Relaxed structures: P-421m BaS3(100) on R-3m Bi2Se3(0001)

1 cell of BaS3(100) on 2 of Bi2Se3(0001), with [001] along [1-210]; the film is strained by +4.6% and −0.4% in the plane and −2.6% along its normal. The learned potential PET-MAD placed the film on the substrate, for up to three pairs of terminations. DFT then relaxed up to 6 Å on each side of the interface, with the rest of the substrate held and the rest of the film rigid, and the same atoms of each slab alone.

The interface (6 Ba, 12 Bi, 18 S and 18 Se atoms), relaxed in r2SCAN+rVV10:
54
Lattice="4.1476 0 0 0 7.1838 0 0 0 61.44" pbc="T T F"
Se 0.008 0.007 6.826
Se 2.082 3.599 6.826
Bi 2.08 1.204 8.364
Bi 0.006 4.795 8.364
Se 0.005 2.398 10.301
Se 2.079 5.99 10.301
Bi 0 0 12.22
Bi 2.074 3.592 12.22
Se 2.074 1.197 13.779
Se 0 4.789 13.779
Se 0 2.395 16.525
Se 2.074 5.986 16.525
Bi 0 0 18.084
Bi 2.074 3.592 18.084
Se 2.074 1.197 20.02
Se 0 4.789 20.02
Bi 0 2.395 21.955
Bi 2.074 5.986 21.955
Se 0 0 23.514
Se 2.074 3.592 23.514
Se 2.074 1.197 26.26
Se 0 4.789 26.26
Bi 0 2.395 27.819
Bi 2.074 5.986 27.819
Se 2.067 3.544 29.729
Se 0.009 0.039 29.76
Bi 0.007 4.751 31.644
Bi 2.082 1.213 31.714
Se 2.07 5.907 33.193
Se 0.023 2.447 33.254
S 0.228 7.179 35.489
S 3.199 1.297 36.59
Ba 2.346 5.052 36.747
S 0.192 2.667 37.713
S 0.379 6.278 38.809
Ba 2.394 1.428 39.944
S 1.503 4.988 40
S 0.377 3.698 41.164
S 0.182 0.113 42.159
S 3.226 1.425 43.337
Ba 2.343 5.017 43.328
S 0.185 2.742 44.505
S 0.373 6.325 45.505
Ba 2.366 1.423 46.679
S 1.479 5.009 46.677
S 0.377 3.698 47.856
S 0.182 0.113 48.851
S 3.198 1.426 49.982
Ba 2.309 5.046 50.063
S 0.177 2.727 51.155
S 0.32 6.174 52.378
Ba 2.326 1.49 53.179
S 1.431 4.788 53.543
S 0.319 3.442 54.63

The strained slab of P-421m BaS3(100) alone (6 Ba and 18 S atoms), relaxed in r2SCAN+rVV10:
24
Lattice="4.1476 0 0 0 7.1838 0 0 0 33.6" pbc="T T F"
S 0.245 7.017 7.176
S 3.262 1.161 8.275
Ba 2.381 5.05 8.601
S 0.233 2.549 9.438
S 0.392 6.276 10.631
Ba 2.411 1.421 11.711
S 1.512 4.982 11.816
S 0.381 3.677 12.957
S 0.186 0.092 13.951
S 3.23 1.405 15.129
Ba 2.348 4.996 15.12
S 0.19 2.722 16.297
S 0.378 6.304 17.297
Ba 2.37 1.403 18.471
S 1.483 4.988 18.47
S 0.381 3.677 19.649
S 0.186 0.092 20.643
S 3.202 1.405 21.775
Ba 2.314 5.025 21.855
S 0.181 2.707 22.948
S 0.324 6.153 24.17
Ba 2.33 1.47 24.972
S 1.435 4.768 25.335
S 0.323 3.421 26.422
